Relaxed crystal structures

SrLa (I-4m2), relaxed in r2SCAN:
{"group": "I-4m2", "cell": {"a": 8.031, "c": 11.498}, "sites": [["Sr", "8i", 0.2489, 0, 0.1268], ["La", "8i", 0.2519, 0, 0.6095]]}

SrLa (P-3), relaxed in r2SCAN:
{"group": "P-3", "cell": {"a": 7.513, "c": 70.115}, "sites": [["La", "1a", 0, 0, 0], ["La", "3e", 0.5, 0, 0], ["La", "2d", "1/3", "2/3", 0.0436], ["La", "6g", 0.827, 0.1597, 0.0434], ["La", "2c", 0, 0, 0.0865], ["La", "6g", 0.4871, -0.0011, 0.0867], ["La", "2d", "2/3", "1/3", 0.1304], ["La", "6g", 0.1376, 0.8072, 0.1305], ["La", "2c", 0, 0, 0.1742], ["La", "6g", 0.4576, 0.0034, 0.1734], ["Sr", "6g", 0.671, -0.0006, 0.222], ["Sr", "2c", 0, 0, 0.2729], ["Sr", "2d", "1/3", "2/3", 0.2729], ["Sr", "2d", "2/3", "1/3", 0.2728], ["Sr", "6g", 0.3333, 0.0002, 0.3235], ["Sr", "6g", 0.6667, 0, 0.374], ["Sr", "2c", 0, 0, 0.4243], ["Sr", "2d", "1/3", "2/3", 0.4243], ["Sr", "2d", "2/3", "1/3", 0.4243], ["Sr", "6g", 0.3333, 0, 0.4746]]}

SrLa (P2/c), relaxed in r2SCAN:
{"group": "P2/c", "cell": {"a": 7.321, "b": 3.86, "c": 7.128, "beta": 112.8}, "sites": [["Sr", "2e", 0, 0.2251, 0.25], ["La", "2f", 0.5, 0.7297, 0.25]]}

SrLa (P-3), relaxed in r2SCAN:
{"group": "P-3", "cell": {"a": 7.406, "c": 23.839}, "sites": [["La", "1a", 0, 0, 0], ["La", "3e", 0.5, 0, 0], ["La", "2d", "1/3", "2/3", 0.1229], ["La", "6g", 0.8303, 0.1701, 0.1287], ["Sr", "2c", 0, 0, 0.2752], ["Sr", "2d", "1/3", "2/3", 0.276], ["Sr", "2d", "2/3", "1/3", 0.2761], ["Sr", "6g", 0.3331, -0.0004, 0.4248]]}

SrLa (Pm-3m), relaxed in r2SCAN:
{"group": "Pm-3m", "cell": {"a": 4.493}, "sites": [["Sr", "1a", 0, 0, 0], ["La", "1b", 0.5, 0.5, 0.5]]}

CaLa (R-3m), no spin, relaxed in r2SCAN:
{"group": "R-3m", "cell": {"a": 3.786, "c": 19.276}, "sites": [["La", "3a", 0, 0, 0], ["Ca", "3b", 0, 0, 0.5]]}

SrLa (P-3), no spin, relaxed in r2SCAN:
{"group": "P-3", "cell": {"a": 7.441, "c": 70.183}, "sites": [["La", "1a", 0, 0, 0], ["La", "3e", 0.5, 0, 0], ["La", "2d", "1/3", "2/3", 0.0433], ["La", "6g", 0.8126, 0.1468, 0.0438], ["La", "2d", "2/3", "1/3", 0.0877], ["La", "6g", 0.1943, 0.8573, 0.0869], ["La", "2c", 0, 0, 0.1307], ["La", "6g", 0.4598, 0.4626, 0.1315], ["La", "2d", "1/3", "2/3", 0.1739], ["La", "6g", 0.7964, 0.6745, 0.1736], ["Sr", "6g", 0.6642, -0.0033, 0.2224], ["Sr", "2c", 0, 0, 0.2734], ["Sr", "2d", "1/3", "2/3", 0.2733], ["Sr", "2d", "2/3", "1/3", 0.2733], ["Sr", "6g", 0.3335, 0, 0.3238], ["Sr", "6g", 0.6666, 0, 0.3742], ["Sr", "2c", 0, 0, 0.4245], ["Sr", "2d", "1/3", "2/3", 0.4245], ["Sr", "2d", "2/3", "1/3", 0.4245], ["Sr", "6g", 0.3334, 0, 0.4748]]}

La (P42/mnm), no spin, relaxed in r2SCAN:
{"group": "P4_2/mnm", "cell": {"a": 6.255, "c": 3.875}, "sites": [["La", "4f", 0.1993, 0.1993, 0]]}
